Relaxed surfaces of Sc2SO2 (P-3m1)

Miller indices refer to the conventional cell with roughly a = 3.5 Å, c = 6.2 Å. A slab's termination, or an adsorbate's site, needn't be the most stable one. Unless it was free, the lattice is the bulk crystal's, which may come from another functional.

A (01-11) slab (12 O, 6 S and 12 Sc atoms), relaxed in r2SCAN:
30
Lattice="3.5315 0 0 -1.7658 6.9646 0 0 0 30.2657" pbc="T T F"
O 1.766 3.872 7.562
S 0 0.037 8.067
Sc 0 4.764 8.149
Sc 1.766 2.027 8.51
O 0 2.921 9.188
O 0 5.325 10.165
Sc 1.766 6.252 10.825
S 1.766 1.319 11.031
Sc 0 3.409 11.182
O 1.766 4.33 11.821
O 1.766 6.667 12.93
Sc 1.766 0.614 13.624
S 0 2.686 13.765
Sc 1.766 4.755 13.884
O 0 5.667 14.573
O 1.766 1.048 15.693
Sc 0 1.96 16.382
S 1.766 4.029 16.501
Sc 0 6.101 16.642
O 0 0.048 17.336
O 0 2.385 18.445
Sc 1.766 3.306 19.084
S 0 5.396 19.235
Sc 0 0.464 19.441
O 1.766 1.39 20.101
O 1.766 3.794 21.078
Sc 0 4.688 21.755
Sc 1.766 1.951 22.116
S 1.766 6.678 22.199
O 0 2.843 22.703

A (0001) slab (6 O, 3 S and 6 Sc atoms), relaxed in r2SCAN:
15
Lattice="3.5315 0 0 -1.7658 3.0584 0 0 0 32.0521" pbc="T T F"
O 0 2.039 7.409
Sc 1.766 1.019 7.986
S 0 0 9.772
Sc 0 2.039 11.566
O 1.766 1.019 12.091
O 0 2.039 13.709
Sc 1.766 1.019 14.234
S 0 0 16.026
Sc 0 2.039 17.818
O 1.766 1.019 18.343
O 0 2.039 19.962
Sc 1.766 1.019 20.486
S 0 0 22.281
Sc 0 2.039 24.066
O 1.766 1.019 24.643

A (01-12) slab (24 O, 12 S and 24 Sc atoms), relaxed in r2SCAN:
60
Lattice="7.0631 0 0 0 8.7503 0 0 0 28.0221" pbc="T T F"
S 0 8.24 7.369
O 0 5.218 7.764
O 3.532 5.681 7.776
Sc 1.637 6.429 8.063
Sc 5.426 6.429 8.063
Sc 0 3.984 9.327
Sc 3.532 4.156 9.279
S 1.812 2.105 9.465
S 5.251 2.105 9.465
O 1.746 5.139 9.657
O 5.317 5.139 9.657
O 1.872 7.759 9.725
O 5.191 7.759 9.725
Sc 0 0.081 9.895
Sc 3.532 0.136 10.215
Sc 1.77 6.301 11.345
Sc 5.293 6.301 11.345
O 0 7.361 11.562
O 3.532 7.381 11.716
O 0 1.185 11.892
S 0 4.257 11.92
S 3.532 4.261 11.871
O 3.532 1.207 11.975
Sc 1.739 2.268 12.318
Sc 5.324 2.268 12.318
Sc 0 8.443 13.404
Sc 3.532 8.443 13.503
O 1.752 0.761 13.819
O 5.311 0.761 13.819
S 1.745 6.414 14.011
S 5.318 6.414 14.011
O 1.752 3.316 14.203
O 5.311 3.316 14.203
Sc 3.532 4.385 14.519
Sc 0 4.384 14.618
Sc 1.739 1.81 15.704
Sc 5.324 1.81 15.704
O 3.532 2.87 16.047
O 0 2.893 16.13
S 0 8.571 16.102
S 3.532 8.567 16.151
O 3.532 5.447 16.306
O 0 5.467 16.46
Sc 1.77 6.526 16.677
Sc 5.293 6.526 16.677
Sc 3.532 3.941 17.807
Sc 0 3.996 18.127
O 1.872 5.068 18.297
O 5.191 5.068 18.297
O 1.746 7.689 18.365
O 5.317 7.689 18.365
S 1.812 1.972 18.557
S 5.251 1.972 18.557
Sc 0 0.094 18.695
Sc 3.532 8.672 18.743
Sc 1.637 6.399 19.959
Sc 5.426 6.399 19.959
O 3.532 7.147 20.246
O 0 7.61 20.258
S 0 4.588 20.653
